Relaxed point defects in Zn2P2O7 (C2/c)

Each is one defect in a periodic cell, named by the atoms that it adds and removes. Nearby atoms may have rearranged, and its site needn't be the most stable one. Unless it was free, the lattice is the bulk crystal's, which may come from another functional.

Zn in place of one O atom (O83P24Zn25, charge +1, atomic moments summing to 0.8 μB), loosely relaxed in r2SCAN:
132
Lattice="9.8245 4.1315 0.0301 -1.5796 8.2629 8.9935 -1.5796 -8.2629 8.9935" pbc="T T T"
O 8.887 3.928 1.01
O 4.362 1.143 1.073
P 7.529 4.133 1.656
O 6.967 2.92 2.307
Zn 5.74 1.492 2.641
O 7.544 5.344 2.598
P 1.461 0.134 2.829
O 4.256 2.806 3.177
O 0.24 2.899 3.409
O 4.651 5.293 3.469
O 0.195 -0.079 3.715
O 5.037 0.064 3.883
O 2.562 0.536 3.978
P 4.426 3.954 4.165
Zn 8.788 5.61 4.23
O 0.901 -2.841 4.262
O 7.423 6.964 4.746
P 3.835 0.17 4.821
Zn -0.534 -1.569 4.903
O 5.734 3.576 4.962
O 3.269 4.02 5.151
O 8.072 1.076 5.323
O 8.075 4.142 5.447
O 3.623 -1.166 5.536
P 7.58 -0.227 5.842
O 4.008 1.316 5.807
P 7.548 8.083 5.787
Zn 2.17 -2.627 5.929
Zn 2.229 5.582 5.968
P 6.716 4.035 6.137
Zn 2.536 2.547 6.437
O 0.749 -1.292 6.474
O 6.271 8.175 6.62
O 6.288 -0.108 6.655
O 1.199 1.161 6.722
O -1.151 3.388 6.746
O 6.26 5.301 6.769
O -1.178 -4.977 6.903
O 1.205 -4.174 6.901
O 6.441 -2.957 6.873
O 1.242 4.033 6.92
Zn 4.943 -1.531 7.067
O 6.72 2.856 7.102
Zn 4.971 6.699 7.147
P 0.749 -0.086 7.407
O 3.562 -2.815 7.647
Zn 5.292 1.503 7.55
O 3.49 5.45 7.721
P 0.006 -4.298 7.831
P -0.033 3.934 7.759
O 3.837 2.957 7.975
O -0.603 0.042 8.114
Zn 7.916 -2.57 8.209
O 4.214 -0.067 8.347
O -0.491 -3.007 8.391
O -0.437 5.249 8.351
O 4.194 8.179 8.375
O 1.724 7.733 8.499
P 3.7 -3.948 8.647
O 1.748 -0.502 8.584
Zn 8.036 2.601 8.656
P 3.626 4.289 8.692
Zn 8.068 10.786 8.733
O 0.107 2.81 8.782
O 0.26 -5.395 8.859
O 6.531 1.368 9.237
O 6.578 9.512 9.243
P 3.017 8.079 9.332
O 5.031 -3.633 9.427
P 3.077 -0.139 9.357
Zn -1.344 1.53 9.38
O 4.941 4.625 9.498
O 2.556 -3.945 9.65
O 7.191 -1.029 9.736
O 2.464 4.215 9.67
O 7.165 7.091 9.684
O 7.296 4.079 9.944
O 2.87 1.191 10.073
O 3.26 -1.297 10.324
P 6.719 0.292 10.289
O 3.159 6.929 10.31
P 6.734 8.397 10.274
Zn 1.588 -5.528 10.374
Zn -1.116 -6.479 10.47
Zn 1.381 2.629 10.453
P 5.949 4.199 10.657
Zn 1.779 -2.52 10.911
O -0.033 1.227 10.931
Zn 1.643 5.705 10.864
O 0.346 7.136 11.14
O 5.458 8.282 11.112
O -1.942 -3.24 11.197
O 5.487 0.13 11.169
O 0.449 -4.046 11.329
O 0.416 -1.222 11.29
O 5.505 2.954 11.345
O 7.84 8.972 11.284
O 0.415 4.181 11.394
O 5.944 5.396 11.611
Zn 4.165 1.582 11.661
P -0.03 0.058 11.909
P -0.85 -3.949 12.126
Zn 4.557 -1.496 12.065
Zn 4.495 6.733 12.057
O 2.691 2.816 12.226
P -0.851 4.291 12.245
O 2.996 5.321 12.457
O -1.383 -0.078 12.615
O 3.443 0.081 12.872
O -1.258 2.982 12.851
O 0.97 0.513 13.061
Zn 7.275 5.656 13.125
P 2.792 3.993 13.171
O -0.727 -3.024 13.309
Zn -2.107 -1.607 13.826
O 5.846 6.933 13.8
P 2.287 0.156 13.861
O 4.096 3.71 14.029
O 1.63 4.041 14.15
O 6.368 1.137 14.19
O 6.502 4.121 14.375
O 2.086 -1.181 14.564
O 2.423 1.321 14.83
P 5.184 3.999 15.123
O -0.75 -1.297 15.318
Zn 0.907 2.562 15.383
O -0.419 1.171 15.679
O 5.142 2.843 16.102
P -0.826 -0.126 16.295
Zn 3.712 1.473 16.566
O -2.207 -0.081 16.937
O 2.248 2.956 16.962

Zn in place of one O atom (O83P24Zn25, charge -1, atomic moments summing to 0.6 μB), loosely relaxed in r2SCAN:
132
Lattice="9.8245 4.1315 0.0301 -1.5796 8.2629 8.9935 -1.5796 -8.2629 8.9935" pbc="T T T"
O 8.733 4.119 0.734
O 4.369 1.234 1.058
Zn 2.825 2.547 1.415
P 7.459 4.214 1.568
O 1.303 1.12 1.696
O 6.991 2.938 2.177
P 1.227 -0.199 2.581
Zn 5.719 1.556 2.641
O 7.488 5.38 2.554
O -0.239 -0.354 3.199
O 4.24 2.801 3.273
O 4.635 5.291 3.466
O 0.169 2.993 3.706
O 5.142 0.152 3.963
Zn 8.823 5.571 4.074
P 4.458 3.973 4.211
O 0.919 -2.844 4.282
Zn 1.967 0.939 4.37
O 7.345 6.915 4.736
Zn -0.576 -1.558 4.806
O 5.821 3.657 4.949
P 3.97 0.282 4.991
O 7.964 1.139 5.191
O 3.356 4.091 5.252
O 8.146 4.22 5.477
O 3.818 -1.122 5.677
P 7.578 -0.185 5.781
P 7.536 8.035 5.755
Zn 2.264 -2.549 5.949
O 4.335 1.389 6.029
Zn 2.175 5.609 5.985
P 6.78 4.085 6.156
O 0.803 -1.165 6.384
Zn 2.659 2.536 6.44
O 6.288 8.178 6.634
O -1.058 -4.889 6.655
O 6.393 -0.114 6.729
O -1.141 3.319 6.687
O 6.279 5.323 6.819
O 1.277 -4.144 6.915
O 6.385 -2.957 6.876
O 1.256 4.001 6.897
O 1.391 1.181 7.089
O 6.795 2.902 7.111
Zn 5.044 -1.578 7.196
Zn 4.965 6.72 7.151
P 0.817 -0.119 7.5
Zn 5.359 9.776 7.613
P -0.018 -4.288 7.704
O 3.464 -2.807 7.674
Zn 5.401 1.492 7.653
P -0.045 3.918 7.695
O 3.45 5.51 7.745
O 3.877 3.024 8.065
O -0.551 0.005 8.174
O -0.475 5.26 8.183
O -0.499 -2.988 8.271
O 4.24 -0.134 8.447
O 4.209 8.209 8.411
O 1.725 7.865 8.458
O 1.772 -0.715 8.632
O 0.084 -5.412 8.732
P 3.563 -3.961 8.655
Zn 8.053 2.598 8.675
P 3.601 4.359 8.728
O 0.056 2.861 8.793
Zn 8.225 10.818 8.926
Zn -1.471 -6.695 9.15
O 6.582 1.354 9.264
P 2.997 8.161 9.337
O 6.667 9.53 9.28
P 3.072 -0.229 9.409
Zn -1.352 1.541 9.376
O 4.824 -3.543 9.486
O 2.388 -4.054 9.622
O 7.137 -1.085 9.642
O 4.878 4.774 9.564
O 2.407 4.27 9.673
O 7.137 7.08 9.686
O 7.247 4.119 9.908
O 2.808 1.12 10.078
P 6.741 0.213 10.268
O 3.029 7.012 10.331
P 6.722 8.387 10.29
O 3.237 -1.35 10.416
Zn 1.384 2.633 10.443
O -0.165 6.866 10.569
P 5.919 4.253 10.658
Zn 1.509 5.764 10.795
Zn 1.729 -2.627 10.92
O -0.046 1.234 10.927
O 5.493 0.099 11.137
O 5.405 8.29 11.056
O -1.934 -3.326 11.183
O 0.423 -1.214 11.247
O 5.457 2.975 11.268
O 0.415 -4.127 11.407
O 0.396 4.158 11.414
O 7.792 8.876 11.377
Zn 4.172 1.565 11.626
O 5.951 5.402 11.659
P -0.04 0.048 11.892
Zn 4.517 -1.502 12.073
Zn 4.463 6.777 12.117
P -0.881 -3.964 12.206
O 2.71 2.836 12.195
P -0.847 4.256 12.299
O 2.973 5.351 12.399
O -1.389 -0.082 12.597
O 3.444 0.108 12.875
O -1.202 2.948 12.942
O 0.968 0.504 13.042
P 2.831 4.023 13.139
Zn 7.268 5.657 13.21
O -0.698 -2.889 13.27
O 5.817 6.971 13.739
Zn -2.163 -1.593 13.873
P 2.283 0.174 13.856
O 4.144 3.74 13.963
O 6.383 1.073 14.137
O 1.67 4.078 14.125
O 6.51 4.147 14.399
O 2.081 -1.162 14.566
O 2.42 1.333 14.826
P 5.177 4.043 15.156
O -0.799 -1.233 15.348
Zn 0.936 2.603 15.347
O -0.441 1.238 15.598
O 5.159 2.829 16.058
P -0.865 -0.022 16.279
O -2.224 0.064 16.961
O 2.24 2.966 16.955

Zn in place of one O atom (O83P24Zn25, charge -3, atomic moments summing to 0.6 μB), loosely relaxed in r2SCAN:
132
Lattice="9.8245 4.1315 0.0301 -1.5796 8.2629 8.9935 -1.5796 -8.2629 8.9935" pbc="T T T"
O 8.871 4.188 0.857
O 4.634 1.14 1.167
Zn 3.084 2.554 1.594
P 7.557 4.221 1.602
O 7.06 2.912 2.092
P 1.256 -0.518 2.683
O 7.508 5.326 2.662
Zn 1.305 1.692 2.822
Zn 5.937 1.528 2.904
O -0.065 -0.907 3.342
O 4.487 2.861 3.263
O 4.64 5.366 3.501
O 2.546 -0.938 3.725
O 4.954 -0.165 3.815
O 0.025 3.652 3.917
Zn 9.01 5.682 4.102
P 4.432 4.029 4.223
O 0.868 -3.045 4.411
P 3.675 -0.298 4.647
O 7.238 1.391 4.573
O 7.374 6.964 4.756
Zn -0.739 -1.701 4.924
O 3.182 4.02 5.067
Zn 1.691 2.138 5.184
O 5.674 3.809 5.178
O 3.393 0.999 5.335
P 7.294 0.174 5.497
O 8.115 4.197 5.457
O 3.682 7.082 5.62
O 3.777 -1.451 5.659
P 7.558 8.075 5.784
Zn 2.165 -2.667 6.009
Zn 2.21 5.55 6.006
O 8.664 0.576 6.238
P 6.81 4.114 6.238
O 0.71 -1.239 6.417
O 6.172 0.11 6.531
O 6.281 8.206 6.627
O -1.183 3.319 6.744
O 6.269 -2.906 6.784
O 1.198 3.992 6.79
O 1.166 1.226 6.9
O 1.142 -4.193 6.955
O 6.453 5.347 7.012
O 6.835 2.865 7.124
Zn 4.987 -1.563 7.199
Zn 5.035 6.686 7.159
P 0.733 -0.084 7.418
P -0.291 -4.102 7.484
Zn 5.31 1.56 7.662
P -0.029 3.943 7.673
O 3.531 5.402 7.681
Zn 5.442 9.757 7.685
O -0.901 -5.433 7.773
O 3.414 -2.841 7.758
O 4.012 2.934 8.052
O -0.59 -0.001 8.195
O -0.463 5.277 8.181
O 4.238 -0.089 8.358
O 4.342 8.136 8.426
O -0.42 -3.006 8.517
O 1.779 -0.585 8.534
O 1.868 7.831 8.578
P 3.626 -3.979 8.733
P 3.683 4.253 8.667
Zn 8.077 2.573 8.783
O 0.088 2.898 8.792
Zn -1.518 6.75 8.992
O 6.541 1.339 9.242
P 3.069 -0.178 9.336
Zn -1.32 1.548 9.33
O 6.783 9.503 9.322
P 3.172 8.101 9.409
Zn -0.933 -6.373 9.497
O 4.926 -3.511 9.484
O 2.483 4.172 9.617
O 4.919 4.756 9.556
O 7.13 7.026 9.636
O 2.473 -4.107 9.725
O 7.309 -0.959 9.989
O 2.844 1.155 10.038
O 7.275 4.103 9.955
O 3.258 -1.314 10.324
O 3.196 6.87 10.312
P 6.792 8.332 10.296
P 6.78 0.359 10.394
Zn 1.399 2.613 10.389
O -0.012 6.675 10.568
P 5.934 4.241 10.667
Zn 1.648 5.631 10.81
Zn 1.757 -2.514 10.908
O -0.058 1.343 10.956
O 0.437 -1.051 11.126
O 5.485 8.244 11.071
O 5.504 0.188 11.227
O 7.838 1.243 11.241
O 5.429 2.989 11.287
O 0.356 -3.768 11.412
O -1.94 4.575 11.362
O 0.481 4.071 11.524
Zn 4.15 1.557 11.652
O 5.966 5.393 11.679
P -0.06 0.129 11.893
Zn 4.475 6.677 11.962
Zn 4.583 -1.505 12.101
P -0.877 -3.482 12.238
O 2.694 2.728 12.26
P -0.789 4.119 12.369
O 3.026 5.204 12.409
O -1.411 0.001 12.583
O 3.411 0.062 12.871
O -1.144 2.804 12.997
O 0.946 0.478 13.089
P 2.847 3.913 13.196
O -0.559 -2.394 13.264
Zn 7.232 5.676 13.274
O 5.863 7.116 13.768
P 2.277 0.147 13.885
O 4.182 3.621 13.996
Zn -2.131 -1.496 14.06
O 1.709 3.992 14.203
O 6.401 1.153 14.254
O 6.51 4.209 14.489
O 2.437 1.306 14.848
P 5.151 4.067 15.204
O -0.741 -1.211 15.499
Zn 0.966 2.583 15.456
O -0.34 1.237 15.793
O 5.174 2.911 16.172
P -0.768 -0.028 16.457
O 2.301 2.954 17.011
O -2.089 0.081 17.181

Zn in place of one P atom (O84P23Zn25, charge -3), loosely relaxed in r2SCAN:
132
Lattice="9.8245 4.1315 0.0301 -1.5796 8.2629 8.9935 -1.5796 -8.2629 8.9935" pbc="T T T"
O 8.743 4.106 0.904
O 4.513 1.28 1.094
O 6.304 3.557 1.114
Zn 2.999 2.568 1.559
O 1.526 1.176 1.817
P 7.612 3.95 1.911
P 1.379 -0.171 2.567
O 7.407 5.267 2.655
Zn 5.95 1.537 2.916
O 7.659 2.755 2.864
O 4.344 2.87 3.222
O 2.63 -0.543 3.337
O 0.157 -0.028 3.511
O 0.28 3.002 3.838
O 5.415 0.083 3.921
O 0.748 -2.838 4.191
P 4.402 4.053 4.17
Zn 8.834 5.684 4.166
Zn -0.756 -1.511 4.624
O 7.33 6.967 4.698
Zn 3.793 0.029 4.888
O 5.741 3.822 4.975
O 3.243 4.182 5.124
O 7.928 1.171 5.285
O 8.08 4.279 5.467
P 7.52 8.076 5.73
Zn 2.015 -2.564 5.8
P 7.549 -0.161 5.845
O 3.526 -1.535 5.947
O 3.957 1.61 5.905
Zn 2.193 5.668 5.994
P 6.728 4.149 6.172
O 0.518 -1.255 6.357
Zn 2.487 2.556 6.458
O 1.016 1.2 6.636
O 6.264 8.226 6.585
O 6.298 -0.113 6.707
O -1.169 3.337 6.665
O -1.12 -4.761 6.846
O 6.466 -2.925 6.8
O 1.223 4.038 6.855
O 6.304 5.391 6.887
O 1.271 -4.061 6.978
Zn 4.977 -1.636 7.12
O 6.701 2.933 7.089
Zn 4.957 6.758 7.174
P 0.642 -0.08 7.302
Zn 5.185 1.514 7.357
P -0.07 3.942 7.668
O 3.431 5.55 7.727
P 0.003 -4.229 7.827
O -0.647 0.042 8.139
O 3.828 3.082 8.146
O -0.508 5.28 8.144
O 1.739 -0.496 8.403
O 4.223 -0.02 8.429
O 1.732 8.1 8.442
O 4.22 8.248 8.354
O -0.413 -2.948 8.498
O 4.271 -2.867 8.49
Zn 7.994 2.58 8.629
O 0.163 -5.4 8.796
O 0.079 2.879 8.751
P 3.561 4.427 8.758
P 3.763 -4.172 8.949
Zn 8.212 10.868 8.901
O 6.606 1.288 9.237
O 6.678 9.571 9.218
Zn -1.366 -6.675 9.293
P 2.998 -0.115 9.291
Zn -1.367 1.531 9.299
P 3.044 8.235 9.337
O 7.137 7.087 9.417
O 2.401 -4.077 9.635
O 4.85 4.871 9.586
O 2.368 4.383 9.696
O 7.189 -1.138 9.767
O 7.209 4.127 9.889
O 2.727 1.214 10.016
P 6.739 8.348 10.133
O 3.016 7.016 10.217
O 3.073 -1.233 10.323
P 6.738 0.195 10.275
Zn 1.386 2.73 10.424
O -0.325 6.933 10.54
P 5.893 4.295 10.645
Zn 1.659 -2.582 10.8
O -0.075 1.278 10.883
O 5.453 8.226 10.896
Zn 1.554 5.944 11.036
O 0.325 -1.19 11.134
O 5.447 0.078 11.096
O 5.411 3.017 11.244
O 7.848 8.736 11.208
O 7.827 0.772 11.314
O 0.395 -4.086 11.407
O 0.447 4.246 11.422
Zn 4.132 1.579 11.518
O 5.982 5.432 11.662
P -0.066 0.074 11.821
Zn 4.455 -1.497 11.991
O 2.704 2.814 12.183
P -0.852 4.241 12.225
Zn 4.542 6.796 12.165
P -0.867 -3.949 12.253
O 3.002 -2.899 12.38
O 3.016 5.306 12.441
O -1.391 -0.054 12.572
O 3.449 0.131 12.847
O -1.13 2.928 12.886
O 0.976 0.467 12.962
P 2.803 3.982 13.16
Zn 7.324 5.664 13.242
O -0.692 -2.835 13.282
P 2.276 0.183 13.814
O 5.983 6.961 13.836
Zn -2.128 -1.569 13.862
O 4.092 3.666 14.025
O 6.393 1.107 14.128
O 1.6 3.994 14.085
O 6.499 4.091 14.338
O 2.093 -1.15 14.534
O 2.368 1.335 14.791
P 5.188 4.042 15.139
O -0.801 -1.175 15.395
Zn 0.896 2.641 15.38
O -0.549 1.311 15.497
O 5.19 2.862 16.097
P -0.886 0.074 16.278
Zn 3.764 1.551 16.566
O 2.222 2.953 16.914
O -2.241 0.143 16.986

Zn in place of one P atom (O84P23Zn25, charge -2, atomic moments summing to 0.9 μB), loosely relaxed in r2SCAN:
132
Lattice="9.8245 4.1315 0.0301 -1.5796 8.2629 8.9935 -1.5796 -8.2629 8.9935" pbc="T T T"
O 8.752 4.108 0.908
O 4.515 1.266 1.105
O 6.302 3.575 1.114
Zn 2.985 2.572 1.55
O 1.54 1.177 1.825
P 7.616 3.963 1.91
P 1.403 -0.16 2.592
O 7.409 5.278 2.655
Zn 5.934 1.59 2.831
O 7.657 2.765 2.86
O 4.341 2.861 3.224
O 2.651 -0.507 3.384
O 0.168 -0.023 3.516
O 0.279 3.005 3.831
O 5.399 0.144 3.91
O 0.756 -2.832 4.193
P 4.405 4.04 4.177
Zn 8.833 5.694 4.162
Zn -0.761 -1.501 4.61
O 7.329 6.977 4.7
Zn 3.837 -0.008 4.893
O 5.743 3.803 4.979
O 3.245 4.125 5.147
O 7.921 1.179 5.268
O 8.085 4.281 5.465
P 7.517 8.086 5.733
Zn 2 -2.577 5.799
P 7.547 -0.157 5.816
O 4.014 1.547 5.9
O 3.525 -1.495 5.97
Zn 2.176 5.663 5.973
P 6.734 4.152 6.17
O 0.553 -1.241 6.35
Zn 2.521 2.562 6.434
O 6.259 8.233 6.588
O 6.293 -0.113 6.681
O 1.096 1.198 6.655
O 8.649 7.478 6.702
O -1.119 -4.787 6.791
O 6.446 -2.903 6.781
O 1.218 4.041 6.853
O 6.302 5.394 6.877
O 1.266 -4.071 6.966
O 6.706 2.938 7.094
Zn 5.001 -1.614 7.193
Zn 4.956 6.759 7.167
P 0.67 -0.075 7.309
Zn 5.24 1.507 7.419
P -0.071 3.945 7.673
O 3.427 5.541 7.714
P -0.016 -4.239 7.799
O -0.631 0.06 8.12
O 3.8 3.06 8.066
O -0.506 5.277 8.172
O -0.445 -2.955 8.448
O 1.745 -0.517 8.425
O 4.218 -0.029 8.425
O 4.224 8.234 8.37
O 4.228 -2.877 8.459
O 1.732 8.054 8.472
Zn 8.003 2.591 8.632
P 3.559 4.402 8.722
O 0.139 -5.398 8.78
O 0.075 2.874 8.75
P 3.746 -4.182 8.947
Zn 8.214 10.866 8.913
O 6.591 1.29 9.225
O 6.659 9.573 9.234
Zn -1.368 -6.675 9.304
P 3.002 -0.122 9.31
Zn -1.37 1.538 9.3
P 3.047 8.218 9.347
O 4.865 4.802 9.536
O 7.108 7.083 9.451
O 2.388 -4.086 9.64
O 7.168 -1.138 9.741
O 2.384 4.349 9.682
O 7.225 4.116 9.89
O 2.741 1.212 10.024
P 6.731 8.355 10.154
O 3.088 -1.243 10.337
P 6.728 0.194 10.267
O 3.042 7.007 10.253
Zn 1.378 2.712 10.424
P 5.897 4.272 10.632
O -0.282 6.933 10.573
Zn 1.656 -2.578 10.81
O -0.081 1.283 10.886
O 5.447 8.249 10.942
Zn 1.543 5.906 10.975
O 0.324 -1.185 11.132
O 5.443 0.081 11.095
O 5.423 2.999 11.246
O 7.85 8.751 11.212
O 7.828 0.769 11.294
O 0.397 -4.084 11.404
O 0.447 4.233 11.429
Zn 4.13 1.581 11.558
O 5.959 5.427 11.632
P -0.074 0.076 11.822
Zn 4.456 -1.493 12.007
Zn 4.516 6.808 12.112
P -0.871 -3.947 12.243
O 2.699 2.846 12.189
P -0.855 4.242 12.23
O 2.984 -2.902 12.409
O 3.013 5.346 12.463
O -1.402 -0.052 12.569
O 3.438 0.131 12.85
O -1.15 2.934 12.896
O 0.964 0.472 12.967
P 2.813 4.007 13.169
Zn 7.299 5.663 13.218
O -0.695 -2.831 13.272
P 2.263 0.183 13.817
O 5.932 6.985 13.776
Zn -2.132 -1.56 13.864
O 4.105 3.672 14.017
O 6.388 1.121 14.136
O 1.621 4.04 14.115
O 6.503 4.114 14.351
O 2.079 -1.15 14.538
O 2.364 1.339 14.789
P 5.187 4.056 15.143
O -0.808 -1.185 15.405
Zn 0.899 2.634 15.379
O -0.525 1.297 15.536
O 5.184 2.885 16.11
P -0.882 0.056 16.299
Zn 3.766 1.551 16.561
O 2.214 2.934 16.925
O -2.236 0.133 17.008

P in place of one O atom (O83P25Zn24, charge +1), loosely relaxed in r2SCAN:
132
Lattice="9.8245 4.1315 0.0301 -1.5796 8.2629 8.9935 -1.5796 -8.2629 8.9935" pbc="T T T"
O 8.901 4.122 0.903
O 4.325 1.155 1.043
P 7.557 4.196 1.643
O 7.085 2.925 2.257
O 1.465 1.493 2.611
Zn 5.714 1.569 2.612
O 7.531 5.366 2.624
P 1.463 -0.079 3.006
O 4.229 2.826 3.199
O 4.697 5.307 3.415
O 0.087 -0.355 3.535
O 4.934 0.056 3.814
P 0.887 2.421 4.012
O 2.426 -0.052 4.246
P 4.449 3.997 4.15
O 0.946 -2.851 4.294
Zn 8.656 5.582 4.265
O 7.332 7.014 4.739
P 3.876 0.009 4.904
O 5.764 3.588 4.93
Zn -0.543 -1.633 4.968
O 7.98 1.095 5.204
O 3.335 4.155 5.167
O 8.09 4.13 5.483
O 3.875 -1.289 5.692
P 7.519 -0.201 5.786
O 3.913 1.26 5.759
P 7.505 8.131 5.767
Zn 2.228 -2.626 6.047
Zn 2.217 5.648 6.017
Zn 2.392 2.556 6.137
P 6.707 4.037 6.139
O 0.78 -1.29 6.494
O 6.264 -0.042 6.642
O 6.255 8.221 6.637
O -1.171 3.438 6.699
O 6.249 5.314 6.748
O -1.186 -4.932 6.757
O 1.232 1.16 6.884
O 1.213 4.077 6.883
O 1.207 -4.222 7.007
O 6.608 -2.885 7.102
O 6.679 2.861 7.103
Zn 4.963 6.72 7.133
Zn 5.092 -1.567 7.301
P 0.749 -0.108 7.472
Zn 5.202 1.536 7.516
O 3.558 -2.825 7.704
P -0.057 3.97 7.731
O 3.492 5.47 7.733
P -0.095 -4.344 7.789
O 3.762 2.958 7.879
O -0.62 -0.006 8.147
O -0.444 5.291 8.323
O -0.558 -3.043 8.359
O 4.187 -0.041 8.359
O 1.761 7.722 8.439
O 4.217 8.208 8.378
P 3.596 4.257 8.647
P 3.674 -3.981 8.678
Zn 8.069 -2.568 8.734
O 1.727 -0.566 8.654
Zn 7.986 2.58 8.658
Zn 8.07 10.824 8.717
O -0.026 -5.495 8.824
O 0.057 2.85 8.758
O 6.518 1.329 9.229
O 6.609 9.555 9.249
P 3.023 8.094 9.31
P 3.065 -0.13 9.378
Zn -1.368 1.548 9.373
O 4.974 -3.608 9.482
O 6.952 -1.153 9.503
O 4.909 4.522 9.491
O 2.505 -4.036 9.644
O 2.431 4.202 9.633
O 7.16 7.128 9.731
O 7.281 4.092 9.929
O 2.85 1.197 10.097
P 6.655 0.153 10.179
Zn 1.402 -5.607 10.327
O 3.286 -1.291 10.333
O 3.159 6.935 10.278
P 6.735 8.448 10.296
Zn 1.379 2.644 10.428
P 5.938 4.182 10.655
Zn 1.647 5.714 10.823
Zn 1.817 -2.489 10.852
O -0.029 1.258 10.911
O 0.401 7.327 10.905
O -1.949 -3.539 11.109
O 5.46 0.082 11.117
O 5.442 8.348 11.113
O 0.498 -3.943 11.2
O 0.45 -1.18 11.326
O -1.981 4.886 11.281
O 5.576 2.928 11.384
O 0.416 4.21 11.377
O 5.898 5.397 11.584
Zn 4.193 1.597 11.671
P -0.033 0.103 11.909
Zn 4.469 6.763 12.015
P -0.75 -3.91 12.056
Zn 4.516 -1.473 12.065
O 2.796 2.878 12.3
P -0.841 4.309 12.254
O 2.929 5.385 12.443
O -1.398 -0.029 12.592
O -1.264 2.994 12.831
O 3.415 0.118 12.861
O 0.947 0.589 13.072
Zn 7.234 5.7 13.118
O -0.774 -2.931 13.203
P 2.807 4.078 13.22
Zn -2.168 -1.541 13.793
O 5.753 6.947 13.755
P 2.269 0.207 13.857
O 6.323 1.177 14.148
O 4.085 3.998 14.155
O 1.608 4.064 14.16
O 6.518 4.204 14.413
O 2.055 -1.13 14.564
O 2.433 1.361 14.831
P 5.23 4.135 15.226
O -0.83 -1.259 15.326
Zn 0.919 2.576 15.386
O -0.423 1.201 15.684
O 5.174 2.891 16.096
P -0.844 -0.085 16.306
Zn 3.737 1.517 16.57
O -2.188 0.015 17.032
O 2.283 2.945 16.97

P in place of one O atom (O83P25Zn24, charge +3), loosely relaxed in r2SCAN:
132
Lattice="9.8245 4.1315 0.0301 -1.5796 8.2629 8.9935 -1.5796 -8.2629 8.9935" pbc="T T T"
O 8.824 3.991 1.037
O 4.358 1.153 1.099
P 7.453 4.155 1.693
O 1.497 1.241 1.827
O 6.874 2.948 2.35
Zn 5.816 1.389 2.471
O 7.496 5.359 2.628
O 2.443 -0.912 2.81
P 1.689 0.343 3.056
O 4.707 5.092 3.307
O 3.949 2.622 3.618
O 5.172 -0.098 3.757
O 0.367 0.126 3.794
O 0.303 2.935 3.82
O 0.863 -2.817 4.226
Zn 8.77 5.682 4.228
P 4.407 4.038 4.326
P 2.786 1.77 4.51
O 7.356 6.967 4.772
Zn -0.459 -1.497 4.854
O 7.931 1.23 4.987
O 5.701 3.514 5.016
P 4.756 -0.273 5.191
O 3.353 4.363 5.325
O 8.069 4.114 5.42
O 3.833 0.963 5.513
P 7.578 -0.085 5.567
O 4.081 -1.497 5.657
P 7.472 8.123 5.77
Zn 2.273 -2.633 5.974
Zn 2.094 5.808 5.958
O 6.026 0.045 6.159
P 6.743 3.993 6.168
O 0.849 -1.283 6.427
Zn 2.196 2.787 6.521
O 6.191 8.197 6.601
O 1.075 -4.203 6.831
O 1.219 1.154 6.757
O 6.265 5.255 6.787
O 8.602 7.642 6.795
O 6.438 -2.839 6.857
O 8.361 -0.433 6.875
O 1.112 4.3 6.94
O 6.734 2.793 7.12
Zn 4.961 6.692 7.12
P 0.778 -0.108 7.406
P -0.145 -4.212 7.734
O 3.445 -2.845 7.772
P -0.14 4.065 7.804
O 3.508 5.49 7.781
Zn 5.219 -1.8 7.897
Zn 5.211 1.669 7.876
O 3.728 2.972 7.865
O -0.59 0.015 8.067
O 4.111 8.218 8.3
O -0.381 -2.908 8.429
O 4.246 -0.098 8.355
O -0.561 5.327 8.481
O 1.618 7.832 8.52
O 1.766 -0.509 8.586
O -0.116 -5.392 8.709
P 3.571 -4.051 8.682
Zn 8.088 2.58 8.704
O 0.114 2.883 8.731
P 3.608 4.293 8.69
Zn 7.927 10.857 8.651
O 6.597 1.219 9.185
O 6.514 9.534 9.204
Zn -1.504 -6.774 9.297
Zn -1.306 1.534 9.301
P 2.967 8.108 9.283
O 6.836 -1.267 9.426
P 3.076 -0.168 9.379
O 4.925 -3.67 9.455
O 4.97 4.432 9.468
O 7.209 7.101 9.556
O 2.443 -4.139 9.704
O 2.465 4.195 9.673
O 7.348 4.023 9.895
O 2.922 1.177 10.067
Zn 1.245 -5.658 10.179
P 6.669 0.062 10.182
O 3.122 6.908 10.204
P 6.759 8.385 10.176
O 3.237 -1.357 10.313
Zn 1.389 2.645 10.485
P 6.014 4.098 10.633
Zn 1.69 -2.608 10.853
O -0.017 1.233 10.859
Zn 1.645 5.741 10.931
O -1.887 -3.691 10.998
O 5.479 8.191 10.995
O 5.471 0.027 11.107
O 0.408 -1.221 11.193
O 7.824 8.97 11.22
O 5.635 2.842 11.346
O 0.407 4.253 11.343
O 0.479 -4.155 11.451
O 5.992 5.319 11.546
Zn 4.213 1.567 11.707
Zn 4.512 6.588 11.75
P -0.042 0.051 11.831
Zn 4.502 -1.505 12.082
P -0.862 -4.031 12.184
O 2.716 2.797 12.229
P -0.865 4.322 12.201
O 3.036 5.284 12.379
O -1.394 -0.065 12.538
O 3.425 0.064 12.847
O -1.223 2.993 12.793
O 0.948 0.501 12.996
O -0.823 -2.862 13.15
Zn 7.318 5.656 13.117
P 2.821 3.995 13.16
O 5.913 6.981 13.671
Zn -2.241 -1.559 13.754
P 2.251 0.175 13.817
O 4.101 3.757 14.035
O 6.248 1.169 14.127
O 1.616 4.06 14.099
O 6.487 4.197 14.387
O 2.044 -1.157 14.535
O 2.374 1.352 14.765
P 5.167 4.128 15.153
Zn 0.838 2.57 15.274
O -0.961 -1.209 15.374
O -0.524 1.245 15.675
O 5.087 2.936 16.105
P -0.965 -0.019 16.331
Zn 3.66 1.51 16.492
O 2.159 2.905 16.932
O -2.307 0.079 17.062
